Relaxed structures: F-43m BN(100) on P42/nmc HfO2(001)

2 cells of BN(100) on 1 of HfO2(001), with [001] along [100]; the film is strained by −1.3% and −1.3% in the plane and +0.7% along its normal. The learned potential PET-MAD placed the film on the substrate, for up to three pairs of terminations. DFT then relaxed up to 6 Å on each side of the interface, with the rest of the substrate held and the rest of the film rigid, and the same atoms of each slab alone.

The interface (16 B, 7 Hf, 16 N and 14 O atoms), relaxed in r2SCAN+rVV10:
53
Lattice="3.5642 0 0 0 3.5642 0 0 0 46.08" pbc="T T F"
O 1.755 0.008 6.888
Hf 1.76 1.789 7.832
O 3.543 1.791 8.765
O 1.761 0.007 9.497
Hf 3.541 0.001 10.47
O 3.56 1.783 11.468
O 1.784 0 12.066
Hf 1.782 1.782 13.08
O 0 1.782 14.118
O 1.782 0 14.618
Hf 0 0 15.656
O 0 1.782 16.694
O 1.782 0 17.194
Hf 1.782 1.782 18.232
O 0 1.783 19.345
O 1.782 0 19.661
Hf 0 0.002 20.789
O 0 1.785 22.005
O 1.782 0.003 22.093
Hf 1.782 1.784 23.294
N 1.78 0.006 24.665
O 3.562 1.789 24.715
B 0.891 0.841 25.583
B 2.668 2.736 25.583
N 3.562 0.006 26.502
N 1.78 1.789 26.485
B 2.669 0.903 27.399
B 0.891 2.674 27.399
N 1.78 0.006 28.306
N 3.562 1.789 28.307
B 0.889 0.897 29.212
B 2.671 2.679 29.212
N 3.562 0.006 30.12
N 1.78 1.788 30.12
B 2.671 0.897 31.029
B 0.889 2.679 31.029
N 1.78 0.006 31.937
N 3.562 1.788 31.937
B 0.889 0.897 32.846
B 2.671 2.679 32.846
N 3.562 0.006 33.755
N 1.78 1.788 33.755
B 2.671 0.897 34.663
B 0.889 2.679 34.663
N 1.779 0.006 35.568
N 3.561 1.788 35.577
B 0.901 0.884 36.463
B 2.657 2.693 36.463
N 3.561 0.006 37.393
N 1.778 1.788 37.393
B 2.863 1.091 38.227
B 0.693 2.485 38.227
N 3.559 1.789 39.19

The strained slab of F-43m BN(100) alone (16 B and 16 N atoms), relaxed in r2SCAN+rVV10:
32
Lattice="3.5642 0 0 0 3.5642 0 0 0 28" pbc="T T F"
N 1.78 0.009 6.76
B 1.082 0.706 7.691
B 2.478 2.875 7.691
N 3.562 0.008 8.544
N 1.78 1.791 8.543
B 2.682 0.91 9.462
B 0.878 2.671 9.462
N 1.78 0.009 10.365
N 3.562 1.791 10.37
B 0.889 0.899 11.274
B 2.671 2.682 11.274
N 3.562 0.008 12.182
N 1.78 1.791 12.182
B 2.671 0.899 13.091
B 0.889 2.682 13.091
N 1.78 0.008 14
N 3.562 1.791 14
B 0.889 0.899 14.908
B 2.671 2.682 14.908
N 3.562 0.008 15.817
N 1.78 1.791 15.817
B 2.671 0.899 16.725
B 0.889 2.682 16.725
N 1.779 0.008 17.63
N 3.561 1.79 17.639
B 0.901 0.886 18.526
B 2.657 2.695 18.525
N 3.561 0.009 19.455
N 1.778 1.79 19.455
B 2.863 1.094 20.29
B 0.693 2.487 20.29
N 3.559 1.791 21.252

The interface (16 B, 7 Hf, 16 N and 14 O atoms), relaxed in r2SCAN+rVV10:
53
Lattice="3.5642 0 0 0 3.5642 0 0 0 46.08" pbc="T T F"
O 1.755 0.008 6.99
Hf 1.76 1.789 7.934
O 3.543 1.791 8.868
O 1.761 0.007 9.599
Hf 3.541 0.001 10.572
O 3.56 1.783 11.571
O 1.784 0 12.169
Hf 1.782 1.782 13.182
O 0 1.782 14.221
O 1.782 0 14.72
Hf 0 0 15.758
O 0 1.782 16.797
O 1.782 0 17.296
Hf 1.782 1.782 18.335
O 0.001 1.844 19.361
O 1.783 0.072 19.909
Hf 0.002 0.06 20.929
O 3.558 1.849 21.935
O 1.773 3.558 22.517
Hf 1.799 1.758 23.531
O 3.545 0.924 24.101
B 0.336 0.409 25.324
N 1.402 1.145 25.874
N 3.176 2.949 25.909
B 2.271 0.281 26.805
B 0.492 2.087 26.804
N 3.172 1.179 27.718
N 1.396 2.954 27.717
B 0.5 0.288 28.623
B 2.285 2.068 28.624
N 1.393 1.179 29.529
N 3.175 2.961 29.529
B 2.284 0.288 30.438
B 0.502 2.07 30.438
N 3.175 1.179 31.346
N 1.393 2.961 31.346
B 0.502 0.288 32.255
B 2.284 2.07 32.255
N 1.393 1.179 33.163
N 3.175 2.961 33.163
B 2.284 0.288 34.072
B 0.502 2.07 34.072
N 3.175 1.179 34.98
N 1.393 2.961 34.98
B 0.503 0.288 35.875
B 2.284 2.07 35.876
N 1.385 1.171 36.788
N 3.182 2.969 36.787
B 2.284 0.287 37.699
B 0.501 2.07 37.7
N 3.175 1.177 38.614
N 1.391 2.961 38.61
B 2.282 2.07 39.006

The strained slab of F-43m BN(100) alone (16 B and 16 N atoms), relaxed in r2SCAN+rVV10:
32
Lattice="3.5642 0 0 0 3.5642 0 0 0 26.88" pbc="T T F"
B 0.511 0.347 6.665
N 1.401 1.236 7.071
N 3.187 3.022 7.071
B 2.293 0.346 7.983
B 0.511 2.129 7.983
N 3.177 1.246 8.901
N 1.41 3.012 8.901
B 0.511 0.347 9.806
B 2.293 2.129 9.808
N 1.403 1.237 10.713
N 3.185 3.019 10.713
B 2.294 0.346 11.622
B 0.511 2.128 11.622
N 3.185 1.237 12.531
N 1.403 3.019 12.531
B 0.511 0.346 13.439
B 2.294 2.128 13.439
N 1.403 1.237 14.348
N 3.185 3.019 14.348
B 2.294 0.346 15.256
B 0.511 2.128 15.256
N 3.185 1.237 16.165
N 1.403 3.019 16.165
B 0.512 0.346 17.06
B 2.294 2.129 17.061
N 1.395 1.23 17.972
N 3.192 3.027 17.972
B 2.294 0.346 18.884
B 0.511 2.129 18.884
N 3.185 1.236 19.798
N 1.401 3.02 19.795
B 2.292 2.129 20.191
